Relaxed crystal structures

TaPt3 (P21/m), relaxed in r2SCAN:
{"group": "P2_1/m", "cell": {"a": 4.893, "b": 5.564, "c": 9.324, "beta": 100.59}, "sites": [["Ta", "2e", 0.1213, 0.25, 0.3777], ["Ta", "2e", 0.2873, 0.25, 0.8727], ["Pt", "2e", 0.7077, 0.25, 0.1283], ["Pt", "2e", 0.8925, 0.25, 0.6243], ["Pt", "4f", 0.2088, 0.0014, 0.1227], ["Pt", "4f", 0.38, 0.5013, 0.6258]]}
